Relaxed structures: amorphous Hf65Al21Nb14 oxide

A learned potential made each cell by melting and quenching, and DFT then relaxed it at 0 K.

A cell of the glass, with its volume free (Al7Hf22Nb5O67), relaxed in r2SCAN+rVV10:
101
Lattice="10.5897 0 0 0 10.5897 0 0 0 10.5897" pbc="T T T"
O 3.416 2.032 0.012
Nb 0.986 10.188 0.049
O 2.672 4.91 0.779
O 6.797 2.889 0.909
O 5.519 0.578 1.019
Hf 7.574 0.949 1.008
Hf 10.163 7.462 1.031
Hf 9.925 3.386 1.051
O 6.104 6.596 1.054
Hf 4.63 5.13 1.419
Al 5.297 9.384 1.407
O 1.512 0.752 1.55
O 10.483 5.469 1.644
O 10.311 9.389 1.562
O 3.456 9.691 1.675
O 9.538 1.511 1.848
Hf 3.675 1.163 1.937
O 1.546 7.308 2.024
O 4.617 3.264 2.166
Al 1.658 5.491 2.242
O 6.996 9.434 2.271
O 1.073 3.522 2.37
O 8.455 4.104 2.529
O 8.753 7.103 2.469
O 4.95 8.101 2.732
Hf 6.565 3.244 2.911
O 6.023 5.253 3.038
O 3.388 5.865 2.981
Hf 10.568 0.206 3.104
O 7.404 1.48 3.115
Hf 6.784 7.312 3.174
Hf 2.957 8.184 3.192
O 4.977 0.439 3.478
Nb 9.412 5.391 3.523
O 2.891 1.893 3.843
O 1.337 9.456 3.919
O 0.772 5.54 4.047
Hf 6.903 10.425 4.13
Hf 1.295 3.262 4.332
O 9.038 10.161 4.288
Hf 4.572 5.103 4.587
O 8.123 6.158 4.612
O 0.445 1.459 4.691
O 5.518 3.227 4.66
O 9.742 3.788 4.698
O 5.541 6.792 4.926
O 7.256 8.562 4.992
O 3.56 9.521 5.028
O 2.48 7.31 5.089
Hf 4.031 0.924 5.211
O 2.795 4.445 5.16
O 6.052 0.824 5.756
Al 1.168 6.172 5.762
O 0.222 7.734 5.88
Nb 1.84 9.095 5.869
Hf 9.118 8.935 6.006
Al 9.017 3.851 6.339
O 7.379 4.498 6.253
Al 0.818 1.236 6.447
O 8.315 2.161 6.519
Hf 6.295 2.762 6.53
O 1.53 2.999 6.476
Hf 6.74 6.439 6.476
O 0.189 10.117 6.456
O 2.466 0.484 6.662
O 4.9 4.921 6.689
O 10.359 5.183 6.703
O 4.182 2.417 6.844
Al 3.263 4.085 6.937
O 8.508 7.268 7.13
O 2.149 5.622 7.326
O 8.13 10.072 7.413
O 2.315 8.327 7.636
O 0.024 1.866 7.896
O 5.931 7.772 7.862
Hf 0.654 3.879 8.149
O 4.97 0.25 8.283
O 9.102 3.938 8.26
Hf 8.76 1.261 8.419
O 6.726 2.49 8.534
Hf 3.432 1.341 8.585
O 7.1 5.607 8.647
Hf 6.409 9.618 8.591
O 2.759 3.512 8.658
Hf 9.141 6.093 8.668
Nb 2.071 7.022 8.897
O 0.53 5.819 9.247
O 2.288 10.552 9.366
O 10.176 0.164 9.704
O 3.702 6.71 9.68
Hf 5.715 6.768 9.698
O 7.59 0.059 9.815
Nb 7.237 3.83 9.808
O 8.971 7.491 10.028
O 1.118 8.204 10.142
O 8.671 2.299 10.227
O 0.719 3.278 10.185
O 5.407 4.624 10.158
O 5.678 8.748 10.301
Al 2.447 3.472 10.435
O 8.684 4.805 10.545

A cell of the glass, with its volume free (Al7Hf22Nb5O67), relaxed in r2SCAN+rVV10:
101
Lattice="10.7062 0 0 0 10.7062 0 0 0 10.7062" pbc="T T T"
Hf 3.891 4.722 0.175
O 1.684 7.464 0.311
O 9.622 7.907 0.307
O 8.008 10.061 0.253
O 4.01 9.063 0.411
Nb 0.579 9.162 0.81
Hf 0.792 3.621 0.911
O 5.749 4.599 0.865
O 7.263 1.601 1.249
Hf 7.603 3.712 1.2
O 7.884 5.906 1.151
O 3.998 6.505 1.245
O 2.053 10.342 1.296
O 9.595 3.315 1.414
Hf 5.978 6.806 1.405
O 0.313 5.471 1.603
O 2.57 4.482 1.701
Nb 4.33 10.025 1.939
O 10.177 10.119 1.938
Hf 9.546 6.729 2.021
O 6.039 8.863 1.961
Hf 7.609 10.472 2.152
Hf 2.135 6.45 2.29
O 0.742 2.114 2.376
O 0.577 7.887 2.564
Al 1.698 0.686 2.663
O 3.412 1.076 2.96
Al 9.579 2.4 3.009
O 8.505 8.526 2.974
O 3.432 8.967 3.072
O 5.887 0.176 3.226
O 7.956 3.401 3.206
O 6.17 6.246 3.361
O 8.874 0.754 3.457
O 8.826 6.056 3.757
O 3.521 6.648 3.83
Hf 9.922 9.688 4.068
O 1.097 10.475 4.063
O 1.28 5.662 4.281
O 3.328 3.78 4.417
Al 3.562 2.028 4.461
O 10.138 3.267 4.465
Hf 4.776 5.181 4.497
Hf 7.432 7.51 4.494
Al 3.878 8.224 4.652
O 5.654 8.389 4.779
Hf 8.432 4.417 4.955
O 6.328 4.045 5.134
Hf 5.856 10.478 5.179
O 1.993 1.882 5.316
O 10.508 8.031 5.286
O 7.943 9.387 5.323
O 4.966 1.669 5.408
Hf 1.176 3.81 5.361
O 3.936 9.899 5.497
Al 1.114 0.427 5.732
Nb 1.055 6.782 5.82
O 10.091 0.122 5.905
O 7.733 6.286 6.049
O 2.662 7.833 6.019
O 10.201 5.354 6.054
O 4.819 6.091 6.196
O 7.053 0.835 6.434
Hf 6.181 2.751 6.731
O 8.209 3.315 6.765
O 2.01 4.885 6.889
O 1.751 10.187 7.019
Al 3.386 9.266 7.073
Hf 8.556 10.361 7.135
O 0.393 2.875 7.155
Hf 9.242 6.491 7.507
O 4.926 8.215 7.653
O 3.833 2.875 7.761
O 0.663 7.015 7.795
O 5.996 4.498 7.911
Nb 5.64 6.272 7.896
O 9.167 8.573 7.993
O 4.259 10.645 8.057
Hf 1.892 3.366 8.39
Hf 9.404 3.138 8.466
O 7.434 6.785 8.51
O 8.924 1.058 8.559
O 6.044 1.965 8.639
O 6.994 9.894 8.708
O 9.546 5.096 8.788
O 2.755 8.814 8.816
Al 1.648 10.312 8.753
O 2.209 1.241 9.011
Nb 4.19 1.566 9.132
O 4.116 6.119 9.196
Hf 2.12 6.87 9.181
Hf 5.05 9.262 9.419
Hf 8.109 8.402 9.74
O 0.348 2.95 9.776
O 1.968 4.902 9.827
O 0.353 9.85 9.791
Hf 7.337 1.064 9.944
O 8.01 3.052 9.995
O 6.229 7.81 10.323
O 5.269 0.436 10.488
O 3.571 2.784 10.5

A cell of the glass, with its volume free (Al7Hf22Nb5O67), relaxed in r2SCAN+rVV10:
101
Lattice="10.7589 0 0 0 10.7589 0 0 0 10.7589" pbc="T T T"
O 2.054 3.184 0.44
O 5.092 7.777 0.411
O 7.965 8.556 0.596
Hf 9.862 8.841 0.749
Hf 3.942 3.401 1.107
O 1.792 0.57 1.183
O 10.351 2.285 1.21
O 6.103 3.803 1.207
O 5.912 10.414 1.234
Hf 2.638 9.423 1.341
O 9.304 0.02 1.42
O 4.226 5.445 1.479
O 9.523 4.778 1.6
O 1.142 5.7 1.655
Hf 6.407 8.388 1.716
O 7.444 6.345 1.907
Hf 0.658 3.857 2.041
Hf 0.115 0.775 2.407
Al 2.675 5.922 2.428
O 2.759 7.712 2.374
O 0.68 9.513 2.38
O 4.203 1.885 2.507
Nb 6.015 5.271 2.545
O 9.827 7.575 2.54
Al 5.244 0.441 2.695
O 2.675 4.007 2.784
O 4.082 9.815 2.848
O 5.376 7.061 3.185
Hf 9.022 5.846 3.332
O 6.856 9.539 3.478
O 0.88 2.238 3.63
O 7.479 4.343 3.592
O 6.507 1.36 3.709
O 5.11 4.088 3.847
O 10.323 4.401 3.946
O 9.375 1.026 3.969
Hf 3.857 8.058 4.121
Hf 0.102 8.432 4.054
Hf 3.488 2.856 4.279
O 2.697 6.184 4.254
Nb 7.798 10.752 4.458
Al 6.545 3.061 4.571
O 7.698 6.747 4.661
O 1.972 8.896 4.831
O 9.251 9.341 4.791
O 3.113 1.035 4.994
Hf 10.041 2.752 4.955
O 10.223 6.871 5.108
O 4.481 9.496 5.458
O 8.013 2.707 5.639
O 2.464 3.841 5.68
O 5.192 2.679 5.826
O 4.022 7.195 6.035
Nb 2.663 10.346 5.968
Nb 8.566 7.503 6.092
O 7.193 0.345 6.227
Nb 2.811 5.654 6.166
O 0.856 0.097 6.331
O 6.956 8.568 6.476
O 10.612 3.034 6.759
Al 7.425 2.008 7.247
O 4.208 5.016 7.21
Hf 5.03 8.489 7.288
O 8.488 6.167 7.376
O 9.153 9.008 7.447
O 1.445 5.701 7.462
Al 7.661 9.986 7.603
O 3.542 10.065 7.647
Hf 4.586 3.158 7.737
O 6.861 3.806 7.85
Hf 10.691 10.188 8.036
Al 7.054 5.557 8.149
O 1.092 8.486 8.082
O 8.589 0.861 8.178
O 5.805 6.759 8.204
Hf 0.91 3.573 8.267
O 2.735 2.619 8.355
O 5.95 1.73 8.466
O 6.242 9.742 8.652
O 3.665 7.865 8.767
O 1.592 10.726 9.031
Al 2.592 9.264 9.092
Hf 1.108 6.793 9.344
O 0.303 2.035 9.395
O 0.044 4.942 9.449
O 4.848 4.216 9.641
O 7.242 5.424 9.918
Hf 4.538 6.36 9.869
O 9.941 10.164 9.913
O 8.714 3.346 10.024
O 2.659 5.813 10.001
Hf 5.583 0.231 10.1
Hf 2.307 1.409 10.148
Hf 6.694 3.276 10.05
O 10.058 7.173 10.304
Hf 9.28 1.336 10.433
O 3.633 10.189 10.38
O 4.357 1.857 10.539
Hf 9.159 5.337 10.544
O 7.236 1.378 10.644
O 1.665 8.461 10.599

A cell of the glass, with its volume free (Al8Hf22Nb4O66), relaxed in r2SCAN+rVV10:
100
Lattice="10.6916 0 0 0 10.6916 0 0 0 10.6916" pbc="T T T"
Hf 6.328 2.145 0.045
O 4.995 5.844 0.181
O 8.334 2.34 0.443
O 2.527 10.143 0.352
O 10.117 7.537 0.512
Hf 2.057 3.819 0.703
O 8.628 5.007 0.706
Nb 5.76 7.572 1.118
O 7.584 7.819 1.118
O 5.707 0.797 1.254
O 0.477 2.898 1.329
O 1.45 5.734 1.308
O 6.405 3.587 1.486
O 2.914 7.994 1.461
Al 5.081 4.722 1.571
O 9.677 10.31 1.738
Al 8.201 3.699 1.84
O 3.584 3.959 1.885
Hf 9.21 8.497 2.071
Al 2.505 9.696 2.066
Hf 10.469 1.36 2.397
O 5.712 6.084 2.53
O 5.435 8.66 2.554
O 1.481 0.312 2.687
O 8.872 2.459 2.99
Hf 1.799 6.788 3.042
O 3.811 10.452 3.01
Hf 5.651 0.696 3.232
O 7.994 4.874 3.233
O 10.598 7.692 3.286
O 2.07 8.779 3.635
O 7.468 10.541 3.65
Al 2.61 1.171 3.826
O 8.064 7.669 3.775
O 4.136 2.005 4.01
O 1.348 2.428 3.992
O 6.521 2.274 4.233
O 0.692 5.452 4.187
Nb 6.971 6.041 4.156
O 3.406 6.689 4.242
Hf 4.088 8.702 4.281
O 10.079 0.518 4.407
Hf 8.421 1.707 4.877
O 5.759 7.607 4.984
Hf 0.674 9.762 5
Hf 10.033 6.766 5.143
Hf 7.209 9.156 5.092
O 5.272 10.181 5.14
O 5.683 5.058 5.16
O 2.472 0.136 5.291
Hf 1.143 3.824 5.343
O 3.208 4.223 5.343
Hf 5.012 3.16 5.398
O 9.368 8.852 5.545
O 9.787 3.08 5.595
O 8.243 5.825 5.731
O 0.936 7.768 5.714
Hf 4.019 6.153 6.193
O 7.676 0.191 6.277
O 3.447 8.502 6.295
O 7.37 2.762 6.578
O 10.565 5.336 6.719
O 4.935 1.757 6.898
Hf 3.793 10.516 6.894
Hf 8.766 4.228 6.972
O 7.397 8.352 7.029
O 0.657 9.925 7.028
O 1.636 3.528 7.335
O 2.309 6.207 7.327
Al 6.628 1.194 7.365
O 4.616 4.465 7.424
Hf 9.238 9.449 7.548
Hf 1.572 8.12 7.664
O 5.171 6.946 7.819
O 2.697 1.239 7.864
O 9.501 0.695 7.986
O 5.564 10.26 7.97
Al 1.114 5.043 8.146
O 10.281 7.94 8.279
Hf 3.362 3.091 8.424
O 9.759 3.326 8.584
O 7.698 5.007 8.579
Nb 6.368 8.593 8.601
O 2.87 9.548 8.61
O 7.231 1.503 9.014
Hf 5.736 5.349 8.974
O 7.91 9.382 9.237
Nb 9.259 1.803 9.429
Hf 1.833 0.536 9.545
O 2.362 4.567 9.495
O 0.006 5.633 9.467
O 5.135 3.39 9.653
O 6.874 6.998 9.695
O 1.984 7.53 9.672
Hf 8.803 6.289 10.065
O 2.724 2.157 10.236
O 0.045 0.932 10.267
O 4.945 8.583 10.296
Al 3.167 8.623 10.352
Al 0.86 6.659 10.638

A cell of the glass, with its volume free (Al7Hf22Nb5O67), relaxed in r2SCAN+rVV10:
101
Lattice="10.7452 0 0 0 10.7452 0 0 0 10.7452" pbc="T T T"
Nb 4.798 2.415 0.294
O 3.564 4.057 0.281
O 7.041 1.286 0.371
O 9.796 2.376 0.427
Nb 0.942 2.536 0.461
O 10.023 7.303 0.585
O 7.154 6.561 0.795
O 3.428 8.562 1.011
Hf 2.447 0.035 1.07
Hf 5.348 7.642 1.128
O 6.325 9.499 1.139
O 4.476 0.774 1.325
O 8.999 10.085 1.309
Hf 6.751 4.661 1.601
O 1.125 9.277 1.714
Hf 8.569 1.319 1.824
O 1 4.044 1.795
O 4.892 5.795 1.763
O 1.682 1.688 2.047
O 8.139 3.315 2.039
O 5.284 3.252 2.166
Hf 10.027 8.562 2.203
Hf 3.233 4.689 2.269
O 2.356 6.363 2.44
Hf 5.37 10.426 2.881
Hf 2.507 8.218 3.014
O 4.951 8.32 3.04
O 9.177 6.8 3.051
O 3.2 10.246 3.163
O 7.237 0.545 3.284
O 9.824 1.565 3.349
Hf 10.703 3.388 3.43
O 6.801 4.94 3.676
O 0.628 8.104 3.807
O 4.679 1.45 4.095
O 3.895 4.281 4.135
O 9.295 9.752 4.244
Hf 5.724 3.182 4.272
Nb 8.273 6.077 4.478
O 7.119 7.53 4.508
O 1.387 3.769 4.624
O 9.458 4.389 4.578
Nb 8.455 0.641 4.919
O 3.2 7.737 4.985
O 5.203 9.908 4.972
Hf 3.396 0.235 5.133
O 7.549 2.439 5.07
Hf 5.317 7.848 5.157
O 1.467 10.221 5.443
Hf 10.633 8.823 5.523
O 9.97 1.671 5.849
Hf 2.902 3.743 5.926
O 9.415 7.114 5.874
O 2.305 1.748 5.999
O 5.007 3.44 6.174
O 7.656 5.022 6.235
O 7.401 0.063 6.282
Al 0.704 0.79 6.439
O 5.116 6.252 6.408
Hf 8.861 3.367 6.498
Al 2.68 7.067 6.539
O 0.998 7.533 6.721
O 2.446 5.39 7.032
Al 10.478 6.373 7.044
O 5.914 8.514 7.019
O 4.267 0.219 7.057
O 10.398 4.652 7.111
O 10.229 10.123 7.068
Al 5.916 10.241 7.096
Hf 6.062 4.675 7.43
O 3.542 7.844 7.841
O 7.241 3.07 7.895
O 2.987 3.173 8.014
Al 5.326 7.218 8.142
O 1.195 0.85 8.151
O 9.638 2.741 8.393
Hf 3.206 1.222 8.486
O 6.976 6.386 8.487
O 4.693 5.433 8.768
O 10.231 6.399 8.838
Al 10.259 4.341 8.896
O 6.252 10.35 8.875
Hf 10.55 10.452 9.097
Hf 2.887 4.805 9.177
O 5.01 1.887 9.305
O 8.74 0.567 9.483
O 0.912 8.795 9.485
O 8.435 8.689 9.631
Hf 8.04 2.639 9.707
Hf 3.071 8.396 9.7
O 0.986 3.975 9.784
O 3.147 10.341 9.788
O 8.798 4.619 9.94
Hf 8.304 6.644 9.903
O 5.075 7.855 9.861
O 2.081 6.538 10.001
Al 0.466 7.218 10.083
Nb 7.363 10.113 10.276
O 2.76 1.876 10.494
O 6.341 3.688 10.579
O 0.702 0.552 10.721

A cell of the glass, with its volume free (Al7Hf22Nb5O67), relaxed in r2SCAN+rVV10:
101
Lattice="10.6513 0 0 0 10.6513 0 0 0 10.6513" pbc="T T T"
Hf 2.193 1.34 0.006
O 4.076 0.496 0.209
O 10.418 7.766 0.254
O 0.093 1.699 0.406
O 9.509 4.486 0.503
O 1.737 6.236 0.531
Hf 4.37 9.194 0.545
O 8.312 1.654 0.849
O 4.872 4.986 0.798
O 2.39 8.879 1.113
Hf 2.85 4.701 1.219
Hf 10.529 5.996 1.412
Hf 6.586 6.156 1.545
O 3.622 2.814 1.676
Al 5.435 3.271 1.667
O 5.141 7.665 1.725
O 8.575 6.78 1.751
Hf 9.645 2.939 1.894
O 7.71 9.245 1.93
O 2.141 0.765 1.99
O 0.931 4.061 2.041
O 6.978 4.182 2.005
O 5.733 1.485 2.129
Hf 7.399 0.548 2.262
O 4.35 9.922 2.58
Nb 9.032 8.333 2.927
Hf 1.754 9.677 2.961
O 10.402 9.697 3.022
Hf 3.906 1.269 3.065
O 8.288 2.09 3.2
O 3.044 5.272 3.191
O 0.171 7.031 3.158
Al 4.54 8.325 3.325
O 9.218 4.521 3.371
O 6.5 6.29 3.542
Al 1.369 3.299 3.612
O 5.186 3.468 3.606
O 0.011 2.202 3.683
O 2.824 8.017 3.666
Hf 7.022 4.297 4.077
O 7.747 10.584 4.187
O 2.805 2.573 4.293
O 2.532 0.111 4.449
O 8.319 7.966 4.508
Hf 1.553 6.72 4.727
O 1.141 4.607 4.752
O 5.509 8.575 4.768
Hf 9.124 1.329 4.938
Hf 3.894 4.448 4.899
O 4.941 0.894 5.044
Hf 9.801 4.629 5.286
O 7.653 2.976 5.437
O 5.63 5.178 5.539
O 8.109 5.588 5.588
Hf 6.667 6.98 5.552
Hf 6.42 10.318 5.698
O 3.132 6.188 5.934
O 10.525 10.63 5.853
O 1.554 8.282 6.046
Hf 3.153 1.179 6.058
O 0.011 6.233 6.19
O 9.816 2.853 6.327
O 7.887 0.789 6.534
O 3.674 3.192 6.484
O 7.248 8.707 6.785
O 1.552 1.78 7.2
Hf 3.152 7.806 7.235
O 2.753 10.044 7.151
O 5.204 7.373 7.319
Nb 0.785 10.138 7.36
Hf 7.725 2.619 7.487
O 5.502 10.417 7.624
Al 0.09 2.642 7.797
O 0.957 4.261 7.903
Al 0.429 5.987 7.868
O 5.782 2.768 8.07
O 7.421 4.565 8.206
O 10.247 0.907 8.274
Hf 2.854 3.551 8.287
O 10.608 8.696 8.343
O 1.843 6.887 8.446
Nb 6.176 8.659 8.391
O 3.508 1.709 8.808
O 4.206 4.969 8.763
O 9.325 3.14 8.868
O 9.7 6.201 8.945
O 7.517 1.208 9.066
O 7.575 7.814 9.228
Hf 5.389 1.069 9.342
Nb 5.836 4.336 9.392
O 3.751 8.368 9.381
Al 8.74 4.805 9.526
Al 9.318 8.049 9.491
O 1.541 10.3 9.611
Nb 9.241 0.914 9.924
Hf 1.569 8.244 10.064
O 5.991 9.768 10.057
O 9.085 9.803 10.128
O 2.219 3.394 10.248
O 7.169 5.44 10.335
O 5.768 2.796 10.543
